Relaxed point defects in Ag2HgSnTe2Se2 (C2)

Each is one defect in a periodic cell, named by the atoms that it adds and removes. Nearby atoms may have rearranged, and its site needn't be the most stable one. Unless it was free, the lattice is the bulk crystal's, which may come from another functional.

One Ag vacancy (Ag15Hg8Se16Sn8Te16), relaxed in r2SCAN+rVV10:
63
Lattice="0 -12.4187 0 11.1989 0 5.6853 -5.4259 18.6281 11.124" pbc="T T T"
Hg 0.05 -9.305 0.169
Ag 2.679 -6.318 1.569
Se 0.832 1.332 1.994
Se 0.704 -4.647 2.084
Sn -1.342 -6.036 2.776
Sn -1.315 0.173 2.755
Se 3.56 -1.462 3.254
Se 3.541 -7.811 3.549
Ag 1.519 2.915 3.923
Ag 1.69 -3.1 3.995
Te -0.461 -1.495 4.83
Te -0.433 4.699 4.812
Te 6.474 -4.578 4.916
Te 6.468 1.629 4.917
Hg 4.187 0.014 5.394
Hg 4.23 -6.134 5.573
Hg -2.698 -2.993 5.607
Hg -2.679 3.205 5.593
Te 1.998 -4.583 6.305
Te 2.014 1.597 6.326
Te 9 -7.691 6.384
Te 8.969 -1.49 6.395
Ag -0.017 -0.103 7.181
Ag 6.954 3.048 7.239
Ag -0.006 6.091 7.165
Ag 6.939 -3.177 7.271
Se 4.889 -1.557 7.609
Se -2.013 7.741 7.639
Se -2.023 1.54 7.671
Se 4.914 4.653 7.685
Sn 2.889 -2.962 8.389
Sn 2.873 3.26 8.396
Sn -4.043 6.345 8.389
Sn -4.074 12.568 8.366
Se 0.813 4.604 9.142
Se 0.819 10.787 9.134
Se 7.801 -4.686 9.217
Se 7.842 1.547 9.187
Ag 5.813 -0.091 9.557
Ag -1.367 3.124 9.643
Ag 5.783 6.1 9.681
Ag -1.098 9.063 9.734
Te -3.173 10.869 10.382
Te 3.791 1.61 10.456
Te 3.719 7.8 10.474
Te -3.123 4.982 10.619
Hg -5.296 15.728 11.147
Hg 1.382 6.39 11.174
Hg 1.534 12.502 11.151
Te 6.236 10.963 11.941
Te -0.699 14.02 11.882
Te 6.258 4.693 12.01
Te -0.923 7.663 12.073
Ag 4.196 2.982 12.824
Ag 4.25 9.209 12.794
Se 2.202 4.642 13.217
Se 2.21 10.831 13.228
Sn 0.161 9.438 13.926
Sn 0.162 15.684 13.955
Se 5.116 7.75 14.763
Se 5.126 13.988 14.813
Ag 3.072 6.136 15.178
Ag 3.075 12.353 15.175
